Relaxed structures from a DFT study of Ta at the Σ19 (116)[1-10] symmetric tilt grain boundary in bcc Mo

They can include metastable forms and reference structures, such as a clean host or a free molecule. Learned potentials proposed many of the starting structures, and made any amorphous part.

A periodic cell (Mo107Ta), relaxed in r2SCAN with the first 14 atoms held:
108
Lattice="4.4559 6.867 0 -4.4559 6.867 0 0 0 28.1963" pbc="T T T"
Mo 1.114 2.808 0.49
Mo -1.114 4.983 0.503
Mo 1.114 9.675 0.49
Mo -1.114 11.85 0.503
Mo -3.342 7.111 1.03
Mo 1.114 7.111 1.03
Mo -1.114 2.448 1.872
Mo -1.114 9.315 1.872
Mo -1.114 6.894 26.593
Mo 3.342 6.894 26.593
Mo 1.114 4.845 27.133
Mo 1.114 11.712 27.133
Mo -1.114 2.544 27.307
Mo -1.114 9.411 27.307
Mo 1.115 4.706 2.202
Mo 1.115 11.572 2.203
Mo -1.114 6.813 2.642
Mo 3.342 6.813 2.642
Mo 1.115 2.092 3.322
Mo 1.114 8.959 3.322
Mo -1.113 4.307 3.738
Mo -1.113 11.174 3.738
Mo -3.341 6.463 4.229
Mo 1.115 6.464 4.229
Mo -1.112 1.756 4.809
Mo -1.112 8.623 4.808
Mo 1.116 3.943 5.284
Mo 1.116 10.81 5.284
Mo -1.112 6.116 5.768
Mo 3.344 6.116 5.769
Mo -3.341 8.273 6.317
Mo 1.116 8.273 6.317
Mo -1.112 3.583 6.817
Mo -1.112 10.449 6.819
Mo -3.341 5.756 7.314
Mo 1.116 5.756 7.314
Mo -1.112 7.912 7.858
Mo 3.344 7.912 7.863
Mo 1.116 3.223 8.353
Mo 1.116 10.09 8.353
Mo -1.111 5.396 8.85
Mo 3.344 5.396 8.853
Mo -3.341 7.566 9.381
Mo 1.119 7.566 9.381
Mo -1.111 2.868 9.894
Mo -1.111 9.729 9.901
Mo 1.118 5.066 10.343
Mo 1.115 11.932 10.342
Mo -1.111 7.21 10.935
Mo 3.345 7.218 10.957
Mo 1.121 2.493 11.428
Mo 1.113 9.36 11.428
Mo -1.112 4.729 11.853
Mo -1.112 11.599 11.856
Mo -3.339 6.877 12.505
Mo 1.116 6.877 12.506
Mo -1.112 2.093 12.99
Mo -1.112 8.883 13.009
Mo 1.133 4.382 13.236
Mo 1.099 11.249 13.236
Mo 1.095 1.857 14.595
Mo -1.112 4.047 14.598
Mo 1.139 8.724 14.596
Mo -1.112 10.8 14.591
Ta 3.344 6.566 14.877
Mo -1.112 6.596 15.095
Mo 1.127 4.403 15.983
Mo 1.105 11.27 15.983
Mo -1.112 2.141 16.288
Mo -1.112 8.986 16.319
Mo -3.326 6.898 16.75
Mo 1.101 6.898 16.749
Mo -1.112 4.741 17.419
Mo -1.113 11.618 17.407
Mo 1.113 2.54 17.838
Mo 1.118 9.407 17.839
Mo -1.113 7.25 18.321
Mo 3.343 7.251 18.302
Mo 1.117 5.099 18.909
Mo 1.115 11.966 18.909
Mo -1.112 2.914 19.379
Mo -1.112 9.784 19.377
Mo -3.343 7.614 19.87
Mo 1.118 7.614 19.87
Mo -1.113 5.457 20.409
Mo 3.343 5.457 20.409
Mo 1.114 3.286 20.915
Mo 1.116 10.152 20.915
Mo -1.113 7.977 21.403
Mo 3.343 7.977 21.399
Mo -3.342 5.828 21.959
Mo 1.116 5.828 21.959
Mo -1.113 3.654 22.446
Mo -1.113 10.522 22.445
Mo -3.341 8.351 22.943
Mo 1.115 8.351 22.943
Mo -1.113 6.186 23.473
Mo 3.343 6.186 23.472
Mo 1.115 4.027 23.995
Mo 1.115 10.894 23.995
Mo -1.113 1.823 24.425
Mo -1.113 8.69 24.427
Mo -3.341 6.552 25.046
Mo 1.115 6.552 25.046
Mo -1.113 4.418 25.522
Mo -1.113 11.286 25.521
Mo 1.115 2.176 25.93
Mo 1.114 9.043 25.931

A periodic cell (Mo107Ta), relaxed in r2SCAN with the first 14 atoms held:
108
Lattice="4.4559 6.867 0 -4.4559 6.867 0 0 0 28.1963" pbc="T T T"
Mo 1.114 2.808 0.49
Mo -1.114 4.983 0.503
Mo 1.114 9.675 0.49
Mo -1.114 11.85 0.503
Mo -3.342 7.111 1.03
Mo 1.114 7.111 1.03
Mo -1.114 2.448 1.872
Mo -1.114 9.315 1.872
Mo -1.114 6.894 26.593
Mo 3.342 6.894 26.593
Mo 1.114 4.845 27.133
Mo 1.114 11.712 27.133
Mo -1.114 2.544 27.307
Mo -1.114 9.411 27.307
Mo 1.114 4.69 2.201
Mo 1.114 11.557 2.201
Mo -1.114 6.792 2.638
Mo 3.341 6.792 2.638
Mo 1.114 2.055 3.315
Mo 1.114 8.922 3.317
Mo -1.114 4.27 3.736
Mo -1.114 11.137 3.736
Mo -3.342 6.417 4.227
Mo 1.113 6.418 4.227
Mo -1.113 8.566 4.799
Mo 3.342 8.565 4.799
Mo 1.115 3.88 5.278
Mo 1.115 10.745 5.277
Mo -1.112 6.046 5.76
Mo 3.341 6.046 5.759
Mo -3.341 8.191 6.312
Mo 1.115 8.19 6.316
Mo -1.114 3.494 6.809
Mo -1.112 10.361 6.809
Mo -3.341 5.664 7.304
Mo 1.115 5.663 7.304
Mo -1.11 7.813 7.849
Mo 3.34 7.813 7.849
Mo 1.115 3.115 8.343
Mo 1.115 9.98 8.341
Mo -1.113 5.287 8.821
Mo 3.343 5.287 8.821
Mo -3.34 7.437 9.375
Mo 1.116 7.437 9.397
Mo -1.115 2.726 9.883
Mo -1.11 9.593 9.883
Mo 1.116 4.93 10.317
Mo 1.115 11.789 10.307
Mo -1.128 7.067 10.944
Mo 3.361 7.067 10.944
Mo 1.115 2.296 11.393
Mo 1.116 9.18 11.428
Mo -1.108 4.57 11.775
Mo -1.118 11.436 11.774
Mo -3.34 6.732 12.535
Ta 1.115 6.697 12.697
Mo -1.133 1.946 13.087
Mo -1.093 8.813 13.088
Mo 1.115 4.069 13.158
Mo 1.115 11.067 13.161
Mo -1.098 4.218 14.539
Mo -1.127 11.086 14.539
Mo 1.116 1.941 14.635
Mo 1.115 8.872 14.678
Mo -1.131 6.746 15.186
Mo 3.359 6.745 15.186
Mo 1.115 4.566 15.915
Mo 1.115 11.415 15.925
Mo -1.107 2.31 16.298
Mo -1.119 9.177 16.298
Mo 1.115 7.057 16.742
Mo -3.341 7.043 16.762
Mo -1.111 4.896 17.404
Mo -1.116 11.763 17.404
Mo 1.114 2.681 17.825
Mo 1.114 9.551 17.834
Mo -1.112 7.387 18.334
Mo 3.34 7.387 18.334
Mo -3.342 5.216 18.892
Mo 1.114 5.216 18.887
Mo -1.113 3.032 19.375
Mo -1.114 9.899 19.375
Mo -3.341 7.721 19.866
Mo 1.115 7.721 19.861
Mo -1.113 5.56 20.41
Mo 3.342 5.561 20.41
Mo 1.114 3.382 20.909
Mo 1.115 10.25 20.912
Mo -1.114 8.072 21.408
Mo 3.342 8.072 21.407
Mo -3.341 5.912 21.954
Mo 1.115 5.913 21.953
Mo -1.113 3.733 22.443
Mo -1.114 10.6 22.443
Mo -3.341 8.421 22.937
Mo 1.115 8.42 22.936
Mo -1.113 6.247 23.475
Mo 3.343 6.247 23.475
Mo 1.115 4.08 23.992
Mo 1.115 10.946 23.993
Mo -1.113 1.871 24.426
Mo -1.114 8.738 24.426
Mo -3.341 6.587 25.047
Mo 1.114 6.587 25.046
Mo -1.113 4.448 25.523
Mo -1.113 11.315 25.523
Mo 1.114 2.205 25.925
Mo 1.114 9.072 25.926

A periodic cell (Mo107Ta), relaxed in r2SCAN with the first 14 atoms held:
108
Lattice="4.4559 6.867 0 -4.4559 6.867 0 0 0 28.1963" pbc="T T T"
Mo 1.114 2.808 0.49
Mo -1.114 4.983 0.503
Mo 1.114 9.675 0.49
Mo -1.114 11.85 0.503
Mo -3.342 7.111 1.03
Mo 1.114 7.111 1.03
Mo -1.114 2.448 1.872
Mo -1.114 9.315 1.872
Mo -1.114 6.894 26.593
Mo 3.342 6.894 26.593
Mo 1.114 4.845 27.133
Mo 1.114 11.712 27.133
Mo -1.114 2.544 27.307
Mo -1.114 9.411 27.307
Mo 1.114 4.703 2.198
Mo 1.114 11.569 2.199
Mo -1.115 6.808 2.637
Mo 3.341 6.808 2.637
Mo 1.113 2.085 3.316
Mo 1.113 8.951 3.316
Mo -1.115 4.3 3.732
Mo -1.114 11.166 3.733
Mo -3.343 6.454 4.223
Mo 1.113 6.453 4.222
Mo -1.115 1.744 4.802
Mo -1.114 8.611 4.802
Mo 1.114 3.93 5.276
Mo 1.114 10.797 5.275
Mo -1.114 6.102 5.76
Mo 3.342 6.102 5.76
Mo -3.342 8.257 6.305
Mo 1.113 8.257 6.308
Mo -1.114 3.564 6.807
Mo -1.115 10.431 6.807
Mo -3.343 5.737 7.302
Mo 1.113 5.738 7.301
Mo -1.115 7.89 7.85
Mo 3.342 7.89 7.849
Mo 1.113 3.2 8.34
Mo 1.114 10.066 8.342
Mo -1.113 5.373 8.835
Mo 3.34 5.373 8.834
Mo -3.342 7.543 9.358
Mo 1.114 7.539 9.368
Mo -1.113 2.838 9.882
Mo -1.115 9.705 9.882
Mo 1.113 5.037 10.32
Mo 1.114 11.909 10.325
Mo -1.107 7.181 10.931
Mo 3.335 7.181 10.93
Mo 1.114 2.45 11.416
Mo 1.114 9.325 11.422
Mo -1.114 4.692 11.827
Mo -1.116 11.559 11.827
Mo -3.343 6.833 12.436
Mo 1.114 6.837 12.485
Mo -1.141 2.037 13.002
Mo -1.089 8.904 13.002
Mo 1.113 4.342 13.214
Mo 1.113 11.211 13.215
Ta 1.114 1.843 14.601
Mo -1.112 4.047 14.59
Mo 1.114 8.745 14.597
Mo -1.118 10.914 14.59
Mo -1.116 6.616 15.131
Mo 3.341 6.616 15.128
Mo 1.113 4.42 15.975
Mo 1.113 11.275 15.972
Mo -1.13 2.155 16.315
Mo -1.1 9.022 16.316
Mo 1.113 6.909 16.749
Mo -3.343 6.902 16.792
Mo -1.113 4.766 17.427
Mo -1.117 11.633 17.427
Mo 1.113 2.557 17.845
Mo 1.113 9.428 17.841
Mo -1.109 7.27 18.337
Mo 3.335 7.27 18.337
Mo 1.114 5.115 18.917
Mo 1.113 11.986 18.911
Mo -1.114 2.934 19.39
Mo -1.114 9.801 19.39
Mo -3.342 7.63 19.882
Mo 1.114 7.626 19.871
Mo -1.114 5.473 20.419
Mo 3.341 5.473 20.419
Mo 1.113 3.301 20.922
Mo 1.113 10.167 20.92
Mo -1.115 7.993 21.414
Mo 3.342 7.994 21.414
Mo -3.342 5.842 21.963
Mo 1.114 5.844 21.965
Mo -1.114 3.669 22.454
Mo -1.115 10.536 22.454
Mo -3.342 8.363 22.947
Mo 1.114 8.362 22.945
Mo -1.114 6.197 23.478
Mo 3.342 6.197 23.478
Mo 1.114 4.036 23.999
Mo 1.114 10.902 24
Mo -1.114 1.832 24.431
Mo -1.113 8.699 24.431
Mo -3.341 6.558 25.049
Mo 1.115 6.558 25.049
Mo -1.114 4.425 25.526
Mo -1.112 11.292 25.526
Mo 1.114 2.182 25.931
Mo 1.114 9.048 25.931

A periodic cell (Mo107Ta), relaxed in r2SCAN with the first 14 atoms held:
108
Lattice="4.4559 6.867 0 -4.4559 6.867 0 0 0 28.1963" pbc="T T T"
Mo 1.114 2.808 0.49
Mo -1.114 4.983 0.503
Mo 1.114 9.675 0.49
Mo -1.114 11.85 0.503
Mo -3.342 7.111 1.03
Mo 1.114 7.111 1.03
Mo -1.114 2.448 1.872
Mo -1.114 9.315 1.872
Mo -1.114 6.894 26.593
Mo 3.342 6.894 26.593
Mo 1.114 4.845 27.133
Mo 1.114 11.712 27.133
Mo -1.114 2.544 27.307
Mo -1.114 9.411 27.307
Mo 1.113 4.698 2.198
Mo 1.114 11.565 2.198
Mo -1.115 6.802 2.637
Mo 3.341 6.801 2.636
Mo 1.113 2.073 3.315
Mo 1.114 8.939 3.315
Mo -1.114 4.287 3.733
Mo -1.114 11.155 3.734
Mo -3.342 6.44 4.223
Mo 1.114 6.44 4.223
Mo -1.113 1.726 4.801
Mo -1.113 8.594 4.799
Mo 1.115 3.911 5.272
Mo 1.114 10.778 5.272
Mo -1.114 6.079 5.759
Mo 3.342 6.081 5.758
Mo -3.341 8.231 6.306
Mo 1.113 8.231 6.306
Mo -1.114 3.535 6.808
Mo -1.114 10.403 6.806
Mo -3.342 5.708 7.299
Mo 1.115 5.708 7.3
Mo -1.113 7.86 7.842
Mo 3.342 7.858 7.852
Mo 1.115 3.168 8.335
Mo 1.114 10.035 8.335
Mo -1.113 5.341 8.83
Mo 3.342 5.34 8.826
Mo -3.346 7.5 9.365
Mo 1.12 7.5 9.365
Mo -1.113 2.796 9.89
Mo -1.113 9.66 9.885
Mo 1.116 4.995 10.314
Mo 1.114 11.862 10.314
Mo -1.113 7.122 10.908
Mo 3.343 7.129 10.942
Mo 1.1 2.4 11.405
Mo 1.13 9.267 11.405
Mo -1.114 4.648 11.818
Mo -1.113 11.51 11.81
Mo -3.352 6.806 12.496
Mo 1.125 6.806 12.496
Mo -1.114 2.006 13.053
Ta -1.114 8.827 13.05
Mo 1.123 4.277 13.192
Mo 1.105 11.145 13.192
Mo 1.084 1.909 14.637
Mo -1.113 4.104 14.574
Mo 1.146 8.775 14.637
Mo -1.113 10.985 14.591
Mo -1.114 6.643 15.191
Mo 3.342 6.647 15.162
Mo 1.113 4.45 15.964
Mo 1.116 11.317 15.964
Mo -1.114 2.204 16.303
Mo -1.114 9.065 16.305
Mo -3.346 6.955 16.758
Mo 1.117 6.955 16.759
Mo -1.114 4.814 17.419
Mo -1.114 11.679 17.43
Mo 1.115 2.6 17.845
Mo 1.112 9.467 17.845
Mo -1.115 7.311 18.344
Mo 3.341 7.31 18.338
Mo 1.115 5.149 18.909
Mo 1.113 12.016 18.909
Mo -1.114 2.965 19.383
Mo -1.114 9.831 19.384
Mo -3.341 7.659 19.872
Mo 1.114 7.659 19.872
Mo -1.114 5.503 20.417
Mo 3.342 5.504 20.42
Mo 1.114 3.329 20.921
Mo 1.114 10.196 20.921
Mo -1.114 8.022 21.414
Mo 3.342 8.021 21.413
Mo -3.341 5.867 21.962
Mo 1.114 5.867 21.962
Mo -1.114 10.557 22.45
Mo -1.114 3.69 22.451
Mo -3.342 8.382 22.944
Mo 1.115 8.382 22.944
Mo -1.113 6.214 23.478
Mo 3.343 6.213 23.479
Mo 1.115 4.051 23.998
Mo 1.115 10.918 23.999
Mo -1.113 1.845 24.43
Mo -1.113 8.712 24.43
Mo -3.341 6.568 25.048
Mo 1.115 6.568 25.048
Mo -1.113 4.433 25.525
Mo -1.113 11.3 25.525
Mo 1.114 2.19 25.93
Mo 1.114 9.057 25.93

A periodic cell (Mo107Ta), relaxed in r2SCAN with the first 14 atoms held:
108
Lattice="4.4559 6.867 0 -4.4559 6.867 0 0 0 28.1963" pbc="T T T"
Mo 1.114 2.808 0.49
Mo -1.114 4.983 0.503
Mo 1.114 9.675 0.49
Mo -1.114 11.85 0.503
Mo -3.342 7.111 1.03
Mo 1.114 7.111 1.03
Mo -1.114 2.448 1.872
Mo -1.114 9.315 1.872
Mo -1.114 6.894 26.593
Mo 3.342 6.894 26.593
Mo 1.114 4.845 27.133
Mo 1.114 11.712 27.133
Mo -1.114 2.544 27.307
Mo -1.114 9.411 27.307
Mo 1.114 4.703 2.199
Mo 1.114 11.569 2.2
Mo -1.114 6.807 2.637
Mo 3.341 6.807 2.637
Mo 1.114 2.083 3.32
Mo 1.114 8.949 3.317
Mo -1.114 4.297 3.734
Mo -1.114 11.164 3.734
Mo -3.342 6.451 4.225
Mo 1.114 6.451 4.225
Mo -1.113 1.741 4.805
Mo -1.114 8.608 4.805
Mo 1.115 3.929 5.274
Mo 1.115 10.793 5.281
Mo -1.113 6.1 5.759
Mo 3.342 6.101 5.759
Mo -3.342 8.255 6.317
Mo 1.114 8.253 6.307
Mo -1.117 3.558 6.81
Mo -1.11 10.425 6.81
Mo -3.342 5.735 7.31
Mo 1.114 5.733 7.308
Mo -1.114 7.888 7.854
Mo 3.343 7.888 7.854
Mo 1.114 3.181 8.328
Mo 1.114 10.056 8.348
Mo -1.131 5.372 8.829
Mo 3.36 5.372 8.829
Mo -3.341 7.537 9.381
Mo 1.115 7.558 9.365
Mo -1.112 2.834 9.898
Mo -1.113 9.701 9.898
Ta 1.115 5.036 10.345
Mo 1.115 11.903 10.333
Mo -1.115 7.179 10.948
Mo 3.345 7.179 10.948
Mo 1.115 2.436 11.436
Mo 1.115 9.314 11.428
Mo -1.142 4.693 11.847
Mo -1.085 11.559 11.847
Mo -3.341 6.853 12.508
Mo 1.114 6.855 12.514
Mo -1.113 2.029 13.037
Mo -1.115 8.896 13.038
Mo 1.114 4.335 13.228
Mo 1.114 11.191 13.221
Mo 1.115 1.877 14.61
Mo -1.114 4.049 14.602
Mo 1.115 8.74 14.601
Mo -1.113 10.916 14.602
Mo -1.114 6.616 15.13
Mo 3.342 6.616 15.129
Mo 1.114 4.41 15.978
Mo 1.114 11.277 15.976
Mo -1.113 2.156 16.305
Mo -1.114 9.022 16.305
Mo -3.342 6.918 16.745
Mo 1.113 6.918 16.744
Mo -1.114 4.776 17.425
Mo -1.115 11.643 17.425
Mo 1.114 2.562 17.842
Mo 1.114 9.429 17.841
Mo -1.115 7.275 18.33
Mo 3.342 7.275 18.33
Mo 1.114 5.12 18.91
Mo 1.114 11.987 18.909
Mo -1.114 2.935 19.383
Mo -1.113 9.802 19.383
Mo -3.341 7.631 19.869
Mo 1.114 7.631 19.868
Mo -1.114 5.477 20.416
Mo 3.342 5.477 20.416
Mo 1.114 3.304 20.918
Mo 1.114 10.171 20.918
Mo -1.114 7.997 21.41
Mo 3.342 7.997 21.41
Mo -3.342 5.845 21.96
Mo 1.114 5.845 21.96
Mo -1.114 3.67 22.449
Mo -1.114 10.537 22.449
Mo -3.341 8.364 22.942
Mo 1.114 8.364 22.942
Mo -1.113 6.198 23.476
Mo 3.343 6.198 23.476
Mo 1.115 4.037 23.997
Mo 1.115 10.904 23.997
Mo -1.113 1.833 24.429
Mo -1.113 8.7 24.429
Mo -3.341 6.56 25.047
Mo 1.115 6.56 25.047
Mo -1.113 4.425 25.524
Mo -1.113 11.292 25.524
Mo 1.114 2.183 25.93
Mo 1.114 9.05 25.929

A periodic cell (Mo107Ta), relaxed in r2SCAN with the first 14 atoms held:
108
Lattice="4.4559 6.867 0 -4.4559 6.867 0 0 0 28.1963" pbc="T T T"
Mo 1.114 2.808 0.49
Mo -1.114 4.983 0.503
Mo 1.114 9.675 0.49
Mo -1.114 11.85 0.503
Mo -3.342 7.111 1.03
Mo 1.114 7.111 1.03
Mo -1.114 2.448 1.872
Mo -1.114 9.315 1.872
Mo -1.114 6.894 26.593
Mo 3.342 6.894 26.593
Mo 1.114 4.845 27.133
Mo 1.114 11.712 27.133
Mo -1.114 2.544 27.307
Mo -1.114 9.411 27.307
Mo 1.114 4.704 2.201
Mo 1.114 11.571 2.201
Mo -1.114 6.81 2.64
Mo 3.342 6.81 2.64
Mo 1.114 2.087 3.319
Mo 1.114 8.954 3.319
Mo -1.114 4.302 3.736
Mo -1.114 11.169 3.736
Mo -3.342 6.457 4.226
Mo 1.113 6.457 4.227
Mo -1.114 1.748 4.806
Mo -1.114 8.615 4.806
Mo 1.115 3.935 5.28
Mo 1.114 10.802 5.28
Mo -1.113 6.107 5.765
Mo 3.342 6.106 5.765
Mo -3.342 8.262 6.313
Mo 1.114 8.262 6.312
Mo -1.114 3.57 6.814
Mo -1.114 10.437 6.814
Mo -3.342 5.745 7.308
Mo 1.114 5.745 7.309
Mo -1.114 7.899 7.857
Mo 3.342 7.899 7.857
Mo 1.114 3.209 8.346
Mo 1.114 10.075 8.346
Mo -1.114 5.382 8.843
Mo 3.342 5.382 8.843
Mo -3.341 7.55 9.374
Mo 1.115 7.55 9.374
Mo -1.113 2.847 9.894
Mo -1.113 9.714 9.894
Mo 1.114 5.05 10.332
Mo 1.115 11.917 10.33
Mo -1.114 7.195 10.942
Mo 3.344 7.195 10.942
Mo 1.115 2.467 11.421
Mo 1.115 9.334 11.423
Mo -1.115 4.709 11.836
Mo -1.113 11.576 11.836
Mo -3.342 6.868 12.495
Mo 1.115 6.863 12.491
Mo -1.117 2.04 13.016
Mo -1.111 8.906 13.016
Mo 1.114 4.357 13.22
Mo 1.114 11.226 13.214
Mo 1.114 1.9 14.577
Mo -1.114 4.037 14.585
Mo 1.115 8.751 14.591
Mo -1.114 10.903 14.585
Mo -1.074 6.607 15.075
Mo 3.301 6.607 15.075
Mo 1.113 4.395 15.972
Mo 1.114 11.219 15.964
Mo -1.114 2.138 16.291
Mo -1.114 9.005 16.291
Ta -3.343 6.908 16.715
Mo 1.113 6.903 16.732
Mo -1.117 4.76 17.414
Mo -1.112 11.627 17.414
Mo 1.113 2.563 17.846
Mo 1.114 9.414 17.838
Mo -1.103 7.263 18.328
Mo 3.33 7.263 18.328
Mo 1.114 5.101 18.907
Mo 1.114 11.971 18.91
Mo -1.115 2.922 19.381
Mo -1.112 9.789 19.381
Mo -3.342 7.62 19.866
Mo 1.114 7.62 19.865
Mo -1.112 5.465 20.412
Mo 3.34 5.465 20.412
Mo 1.114 3.294 20.92
Mo 1.114 10.161 20.913
Mo -1.115 7.988 21.409
Mo 3.342 7.988 21.409
Mo -3.342 5.837 21.961
Mo 1.114 5.836 21.957
Mo -1.114 3.662 22.447
Mo -1.114 10.529 22.447
Mo -3.342 8.356 22.942
Mo 1.114 8.356 22.941
Mo -1.113 6.191 23.474
Mo 3.343 6.191 23.474
Mo 1.115 4.032 23.997
Mo 1.115 10.899 23.995
Mo -1.113 1.828 24.428
Mo -1.114 8.695 24.428
Mo -3.341 6.555 25.047
Mo 1.115 6.555 25.046
Mo -1.113 4.422 25.523
Mo -1.113 11.289 25.523
Mo 1.114 2.18 25.929
Mo 1.114 9.047 25.93

A periodic cell (Mo107Ta), relaxed in r2SCAN with the first 14 atoms held:
108
Lattice="4.4559 6.867 0 -4.4559 6.867 0 0 0 28.1963" pbc="T T T"
Mo 1.114 2.808 0.49
Mo -1.114 4.983 0.503
Mo 1.114 9.675 0.49
Mo -1.114 11.85 0.503
Mo -3.342 7.111 1.03
Mo 1.114 7.111 1.03
Mo -1.114 2.448 1.872
Mo -1.114 9.315 1.872
Mo -1.114 6.894 26.593
Mo 3.342 6.894 26.593
Mo 1.114 4.845 27.133
Mo 1.114 11.712 27.133
Mo -1.114 2.544 27.307
Mo -1.114 9.411 27.307
Mo 1.114 4.698 2.199
Mo 1.114 11.565 2.199
Mo -1.114 6.802 2.637
Mo 3.342 6.802 2.636
Mo 1.114 2.073 3.314
Mo 1.114 8.94 3.314
Mo -1.114 4.288 3.733
Mo -1.114 11.155 3.733
Mo -3.342 6.44 4.222
Mo 1.114 6.44 4.222
Mo -1.113 1.727 4.801
Mo -1.113 8.593 4.801
Mo 1.114 3.911 5.274
Mo 1.115 10.778 5.274
Mo -1.113 6.081 5.759
Mo 3.343 6.081 5.758
Mo -3.341 8.233 6.306
Mo 1.114 8.233 6.306
Mo -1.114 3.538 6.807
Mo -1.113 10.405 6.806
Mo -3.342 5.71 7.298
Mo 1.115 5.71 7.298
Mo 3.343 7.86 7.85
Mo -1.113 7.859 7.851
Mo 1.116 3.166 8.337
Mo 1.114 10.033 8.337
Mo -1.113 5.339 8.831
Mo 3.343 5.342 8.825
Mo -3.34 7.504 9.367
Mo 1.115 7.504 9.367
Mo -1.113 2.795 9.883
Mo -1.113 9.661 9.88
Mo 1.119 5.005 10.307
Mo 1.112 11.872 10.307
Mo -1.112 7.14 10.946
Mo 3.344 7.142 10.941
Mo 1.11 2.398 11.411
Mo 1.121 9.265 11.411
Mo -1.113 4.644 11.807
Mo -1.113 11.509 11.792
Mo -3.352 6.807 12.494
Mo 1.126 6.807 12.493
Mo -1.113 2.001 13.049
Mo -1.113 8.859 13.028
Mo 1.082 4.28 13.172
Mo 1.147 11.147 13.172
Mo 1.123 1.908 14.606
Mo -1.113 4.094 14.581
Mo 1.108 8.775 14.606
Ta -1.113 10.992 14.555
Mo -1.114 6.646 15.149
Mo 3.341 6.709 15.196
Mo 1.095 4.452 15.974
Mo 1.133 11.319 15.974
Mo -1.113 2.198 16.311
Mo -1.114 9.057 16.322
Mo -3.341 6.958 16.758
Mo 1.112 6.958 16.758
Mo -1.114 4.814 17.419
Mo -1.114 11.679 17.419
Mo 1.11 2.598 17.845
Mo 1.117 9.465 17.845
Mo -1.115 7.313 18.328
Mo 3.341 7.31 18.347
Mo -3.342 5.153 18.915
Mo 1.115 5.153 18.915
Mo -1.113 2.965 19.384
Mo -1.113 9.835 19.391
Mo -3.34 7.66 19.871
Mo 1.113 7.66 19.871
Mo -1.114 5.501 20.419
Mo 3.342 5.504 20.418
Mo 1.116 3.328 20.92
Mo 1.113 10.195 20.92
Mo -1.114 8.02 21.41
Mo 3.342 8.022 21.415
Mo -3.343 5.867 21.964
Mo 1.115 5.867 21.964
Mo -1.114 3.691 22.451
Mo -1.114 10.557 22.452
Mo -3.341 8.382 22.943
Mo 1.115 8.382 22.943
Mo -1.113 6.214 23.479
Mo 3.343 6.213 23.478
Mo 1.115 4.051 23.998
Mo 1.115 10.918 23.998
Mo -1.113 1.846 24.43
Mo -1.113 8.712 24.43
Mo -3.341 6.569 25.05
Mo 1.114 6.569 25.05
Mo -1.113 4.433 25.525
Mo -1.113 11.3 25.526
Mo 1.114 2.191 25.929
Mo 1.114 9.057 25.93

A slab (Mo107Ta), relaxed in r2SCAN with the first 14 atoms held:
108
Lattice="4.4559 6.867 0 -4.4559 6.867 0 0 0 39.98" pbc="T T F"
Mo -1.113 6.954 18.646
Mo 3.343 6.954 18.646
Mo 1.115 4.88 19.193
Mo 1.115 11.747 19.193
Mo -1.113 2.616 19.312
Mo -1.113 9.483 19.312
Mo 1.115 2.745 20.704
Mo -1.113 4.949 20.741
Mo 1.115 9.612 20.704
Mo -1.113 11.816 20.741
Mo -3.341 7.062 21.288
Mo 1.115 7.062 21.288
Mo -1.113 2.389 22.086
Mo -1.113 9.256 22.086
Mo -1.113 4.165 6.501
Mo -1.113 11.032 6.501
Mo 1.115 1.921 6.999
Mo 1.115 8.788 6.999
Mo -1.113 6.511 7.424
Mo 3.343 6.511 7.424
Mo 1.115 4.421 7.796
Mo 1.115 11.288 7.796
Mo -1.113 2.303 8.276
Mo -1.113 9.17 8.276
Mo -3.341 6.99 8.816
Mo 1.115 6.99 8.816
Mo -1.113 4.831 9.397
Mo -1.113 11.698 9.397
Mo 1.115 2.663 9.897
Mo 1.115 9.53 9.897
Mo -1.113 7.351 10.406
Mo 3.343 7.351 10.406
Mo -3.341 5.179 10.884
Mo 1.115 5.179 10.884
Mo -1.113 3.001 11.396
Mo -1.113 9.868 11.396
Mo -3.341 7.701 11.908
Mo 1.115 7.7 11.908
Mo -1.113 5.54 12.44
Mo 3.343 5.54 12.44
Mo 1.115 3.379 12.954
Mo 1.115 10.246 12.954
Mo -1.113 8.068 13.436
Mo 3.343 8.068 13.436
Mo -3.341 5.91 13.975
Mo 1.115 5.91 13.975
Mo -1.113 3.737 14.47
Mo -1.113 10.604 14.47
Mo -3.341 8.425 14.959
Mo 1.115 8.425 14.959
Mo -1.113 6.26 15.511
Mo 3.343 6.26 15.511
Mo 1.115 4.107 16.023
Mo 1.115 10.974 16.024
Mo -1.113 1.896 16.449
Mo -1.113 8.763 16.449
Mo -3.341 6.625 17.087
Mo 1.115 6.625 17.087
Mo -1.113 4.499 17.547
Mo -1.113 11.366 17.547
Mo 1.115 2.257 17.934
Mo 1.115 9.124 17.933
Mo 1.115 4.637 22.432
Mo 1.115 11.503 22.432
Mo -1.112 6.749 22.872
Mo 3.343 6.749 22.872
Mo 1.115 2.022 23.544
Mo 1.115 8.889 23.543
Mo -1.112 4.238 23.96
Mo -1.113 11.105 23.96
Mo -3.341 6.386 24.464
Mo 1.115 6.387 24.46
Mo -1.112 8.547 25.034
Mo 3.343 8.546 25.034
Mo 1.115 3.865 25.511
Mo 1.115 10.73 25.516
Mo -1.111 6.037 25.998
Mo 3.342 6.037 25.998
Mo -3.341 8.192 26.546
Mo 1.115 8.194 26.541
Mo -1.117 3.504 27.027
Mo -1.109 10.371 27.027
Mo -3.341 5.668 27.549
Mo 1.115 5.669 27.542
Mo -1.116 7.826 28.077
Mo 3.347 7.826 28.077
Mo 1.115 3.12 28.577
Mo 1.115 9.984 28.587
Mo -1.137 5.31 29.079
Mo 3.367 5.31 29.079
Mo -3.341 7.481 29.583
Mo 1.115 7.49 29.569
Mo -1.115 2.788 30.09
Mo -1.11 9.655 30.09
Ta 1.115 4.953 30.596
Mo 1.115 11.823 30.598
Mo -1.109 7.115 31.177
Mo 3.339 7.115 31.177
Mo 1.115 2.408 31.724
Mo 1.115 9.286 31.71
Mo -1.124 4.546 32.197
Mo -1.101 11.413 32.197
Mo -3.341 6.637 32.567
Mo 1.115 6.666 32.602
Mo -1.116 2.089 33.003
Mo -1.109 8.956 33.003
Mo 1.115 4.269 33.497
Mo 1.115 11.139 33.496
